Relaxed crystal structures

Pt2InSe3 (P-3m1), relaxed in r2SCAN+rVV10:
{"group": "P-3m1", "cell": {"a": 7.498, "c": 5.203}, "sites": [["Pt", "1a", 0, 0, 0], ["Pt", "3e", 0.5, 0, 0], ["In", "2d", "1/3", "2/3", 0.3432], ["Se", "6i", 0.8286, 0.1714, 0.2434]]}

In2Te3Se2 (C2/m), relaxed in r2SCAN+rVV10:
{"group": "I2/m", "cell": {"a": 8.004, "b": 7.18, "c": 7.602, "beta": 94.03}, "sites": [["In", "4h", 0.5, 0.2532, 0], ["Te", "2a", 0, 0, 0], ["Te", "4i", 0.3365, 0, 0.2129], ["Se", "4i", 0.8233, 0, 0.3101]]}

In4Te7Se3 (Pm), relaxed in r2SCAN+rVV10:
{"group": "Pm", "cell": {"a": 7.978, "b": 7.195, "c": 7.863, "beta": 90.79}, "sites": [["In", "2c", 0.508, 0.249, 0.005], ["In", "2c", -0.0014, 0.2472, 0.5173], ["Te", "1a", -0.0025, 0, 0.0102], ["Te", "1a", 0.318, 0, 0.2048], ["Te", "1a", 0.7969, 0, 0.3261], ["Se", "1a", 0.6715, 0, 0.8278], ["Se", "1a", 0.1759, 0, 0.687], ["Te", "1b", 0.4985, 0.5, 0.4991], ["Te", "1b", 0.8174, 0.5, 0.7156], ["Te", "1b", 0.3055, 0.5, 0.8184], ["Te", "1b", 0.1674, 0.5, 0.3055], ["Se", "1b", 0.6783, 0.5, 0.1797]]}

In2Te3Se2 (C2/m), relaxed in r2SCAN+rVV10:
{"group": "C2/m", "cell": {"a": 13.319, "b": 4.174, "c": 9.646, "beta": 123.67}, "sites": [["In", "4i", 0.3792, 0, 0.5905], ["Te", "2a", 0, 0, 0], ["Te", "4i", 0.3987, 0, 0.1176], ["Se", "4i", 0.187, 0, 0.6131]]}

In6Te11Se4 (Cm), relaxed in r2SCAN+rVV10:
{"group": "Im", "cell": {"a": 23.991, "b": 7.212, "c": 7.868, "beta": 91.09}, "sites": [["In", "4b", 0.167, 0.2526, 0.012], ["In", "4b", 0.4992, 0.2528, 0.0192], ["In", "4b", 0.8358, 0.2483, 0.0058], ["Te", "2a", -0.0017, 0, 0.0133], ["Te", "2a", 0.1056, 0, 0.2107], ["Te", "2a", 0.9321, 0, 0.3278], ["Se", "2a", 0.8906, 0, 0.8293], ["Se", "2a", 0.0576, 0, 0.6911], ["Te", "2a", 0.3333, 0, -0.0025], ["Te", "2a", 0.4385, 0, 0.2154], ["Te", "2a", 0.2689, 0, 0.316], ["Te", "2a", 0.2225, 0, 0.8013], ["Se", "2a", 0.3927, 0, 0.6798], ["Te", "2a", 0.666, 0, 0.0038], ["Te", "2a", 0.7744, 0, 0.2068], ["Te", "2a", 0.6002, 0, 0.3195], ["Te", "2a", 0.555, 0, 0.8081], ["Se", "2a", 0.7255, 0, 0.6841]]}

PtIn2Se4 (I4/m), relaxed in r2SCAN+rVV10:
{"group": "I4/m", "cell": {"a": 7.188, "c": 7.045}, "sites": [["In", "4d", 0, 0.5, 0.25], ["Pt", "2a", 0, 0, 0], ["Se", "8h", 0.2917, 0.1778, 0]]}

In4Te7Se3 (Pm), relaxed in r2SCAN+rVV10:
{"group": "Pm", "cell": {"a": 13.386, "b": 4.211, "c": 9.76, "beta": 123.88}, "sites": [["In", "1a", 0.382, 0, 0.593], ["In", "1a", 0.627, 0, 0.4176], ["In", "1b", 0.8848, 0.5, 0.6045], ["In", "1b", 0.1188, 0.5, 0.4058], ["Te", "1a", -0.002, 0, 0.0082], ["Te", "1b", 0.508, 0.5, 0.007], ["Te", "1a", 0.4079, 0, 0.124], ["Te", "1a", 0.6037, 0, 0.8854], ["Te", "1b", 0.8953, 0.5, 0.119], ["Te", "1b", 0.103, 0.5, 0.9004], ["Te", "1a", 0.186, 0, 0.6341], ["Se", "1a", 0.8221, 0, 0.4049], ["Se", "1b", 0.6891, 0.5, 0.6167], ["Se", "1b", 0.3143, 0.5, 0.3911]]}

In4Te7Se3 (P2/m), relaxed in r2SCAN+rVV10:
{"group": "P2/m", "cell": {"a": 13.405, "b": 8.417, "c": 9.776, "beta": 124}, "sites": [["In", "2m", 0.379, 0, 0.5872], ["In", "2n", 0.3772, 0.5, 0.5881], ["In", "4o", 0.1175, 0.2544, 0.4005], ["Te", "1a", 0, 0, 0], ["Te", "1b", 0, 0.5, 0], ["Te", "2j", 0.5, 0.2496, 0], ["Te", "2m", 0.4012, 0, 0.1186], ["Te", "2n", 0.4026, 0.5, 0.1186], ["Te", "4o", 0.1037, 0.2517, 0.8909], ["Te", "2m", 0.1821, 0, 0.6253], ["Se", "2n", 0.1834, 0.5, 0.6036], ["Se", "4o", 0.3129, 0.2508, 0.387]]}

In4Te7Se3 (Pm), relaxed in r2SCAN+rVV10:
{"group": "Pm", "cell": {"a": 8.044, "b": 7.218, "c": 7.719, "beta": 92.98}, "sites": [["In", "2c", 0.501, 0.2506, 0], ["In", "2c", -0.0133, 0.2457, 0.4845], ["Te", "1a", -0.0034, 0, -0.0139], ["Te", "1a", 0.3275, 0, 0.2036], ["Te", "1a", 0.6627, 0, 0.7843], ["Se", "1a", 0.8163, 0, 0.2962], ["Se", "1a", 0.1619, 0, 0.6719], ["Te", "1b", 0.4889, 0.5, 0.4885], ["Te", "1b", 0.8188, 0.5, 0.6924], ["Te", "1b", 0.2973, 0.5, 0.803], ["Te", "1b", 0.1556, 0.5, 0.2791], ["Se", "1b", 0.6777, 0.5, 0.1738]]}
